Relaxed surfaces of LiScTe2 (P3m1)

Miller indices refer to the conventional cell with roughly a = 4.2 Å, c = 7.3 Å. A slab's termination, or an adsorbate's site, needn't be the most stable one. Unless it was free, the lattice is the bulk crystal's, which may come from another functional.

A (0001) slab (4 Li, 4 Sc and 8 Te atoms), relaxed in r2SCAN with the first 8 atoms held:
16
Lattice="4.216 0 0 0 7.3023 0 0 0 29.7531" pbc="T T F"
Sc 0 0 11.757
Sc 2.108 3.651 11.757
Te 2.108 1.217 13.508
Te 0 4.868 13.508
Li 0 2.434 14.877
Li 2.108 6.085 14.877
Te 0 2.434 17.61
Te 2.108 6.085 17.61
Li 2.108 1.16 9.092
Te 0 2.473 10.067
Te 2.108 6.046 10.127
Sc 0 7.287 19.211
Sc 2.108 3.669 19.253
Te 2.108 1.175 20.945
Te 0 4.916 20.919
Li 0 2.481 21.94

A (11-20) slab (7 Li, 7 Sc and 14 Te atoms), relaxed in r2SCAN:
28
Lattice="7.3023 0 0 0 7.4266 0 0 0 27.548" pbc="T T F"
Te 2.182 2.168 7.25
Te 4.995 5.196 7.308
Li 2.899 6.992 7.692
Sc 7.231 3.617 7.916
Sc 3.581 3.568 9.354
Li 6.065 6.595 9.413
Te 1.273 5.443 9.588
Te 5.967 1.918 9.696
Te 2.406 2.065 11.636
Te 4.842 5.322 11.629
Sc 7.269 3.601 11.738
Li 2.48 6.778 11.749
Te 6.045 1.997 13.774
Sc 3.623 3.611 13.774
Te 1.183 5.368 13.774
Li 5.998 6.673 13.774
Sc 7.269 3.601 15.81
Li 2.48 6.778 15.799
Te 2.406 2.065 15.912
Te 4.842 5.322 15.919
Te 5.967 1.918 17.852
Te 1.273 5.443 17.96
Li 6.065 6.595 18.135
Sc 3.581 3.568 18.194
Sc 7.231 3.617 19.632
Li 2.899 6.992 19.856
Te 4.995 5.196 20.24
Te 2.182 2.168 20.298

A (0001) slab (2 Li, 2 Sc and 4 Te atoms), relaxed in r2SCAN with the first 4 atoms held:
8
Lattice="4.216 0 0 -2.108 3.6512 0 0 0 27.02" pbc="T T F"
Te 2.108 1.217 10.775
Li 0 2.434 12.143
Te 0 2.434 14.877
Sc 0 0 16.451
Te 0 2.434 7.42
Sc 0 0 8.964
Te 2.108 1.217 18.315
Li 0 2.434 19.24

A (10-12) slab (6 Li, 6 Sc and 12 Te atoms), relaxed in r2SCAN with the first 8 atoms held:
24
Lattice="4.216 0 0 0 10.4153 0 0 0 28.6044" pbc="T T F"
Te 2.108 5.895 12.657
Sc 0 7.871 12.893
Li 0 1.386 13.344
Te 2.108 9.973 13.253
Te 0 3.335 15.26
Sc 2.108 5.311 15.496
Te 0 7.413 15.856
Li 2.108 9.242 15.948
Te 2.108 0.708 7.466
Te 2.108 4.658 7.832
Sc 0 2.594 8.005
Li 0 6.345 8.314
Te 0 8.485 10.033
Sc 2.108 0.031 10.271
Li 2.108 4.076 10.583
Te 0 2.181 10.775
Te 2.108 0.844 17.713
Sc 0 2.803 18.127
Te 2.108 4.909 18.473
Li 0 6.865 18.666
Sc 2.108 0.097 20.427
Te 0 8.654 20.708
Li 2.108 3.84 20.978
Te 0 2.17 21.077

A (10-13) slab (7 Li, 7 Sc and 14 Te atoms), relaxed in r2SCAN with the first 10 atoms held:
28
Lattice="4.216 0 0 2.108 13.2338 0 0 0 29.0295" pbc="T T F"
Sc 2.108 9.216 12.168
Te 4.216 11.206 12.934
Li 2.108 12.982 13.384
Te 2.108 4.304 13.597
Sc 4.216 6.194 14.217
Te 2.108 8.184 14.983
Li 4.216 9.96 15.433
Te 4.216 1.282 15.646
Sc 2.108 3.172 16.266
Te 4.216 5.162 17.032
Te 2.108 0.212 7.492
Sc 4.216 1.945 8.391
Te 2.108 4.016 8.624
Li 4.216 5.578 9.387
Te 2.108 10.311 9.523
Sc 4.216 12.178 10.074
Te 4.216 1.01 11.033
Li 2.108 2.867 11.165
Te 4.216 7.284 11.571
Li 2.108 7.059 17.526
Te 4.216 11.553 17.581
Sc 4.216 0.142 18.311
Te 2.108 2.131 19.212
Li 4.216 3.852 19.325
Te 2.108 8.316 19.957
Sc 4.216 10.196 20.056
Te 2.108 12.077 21.127
Li 2.108 0.418 21.302
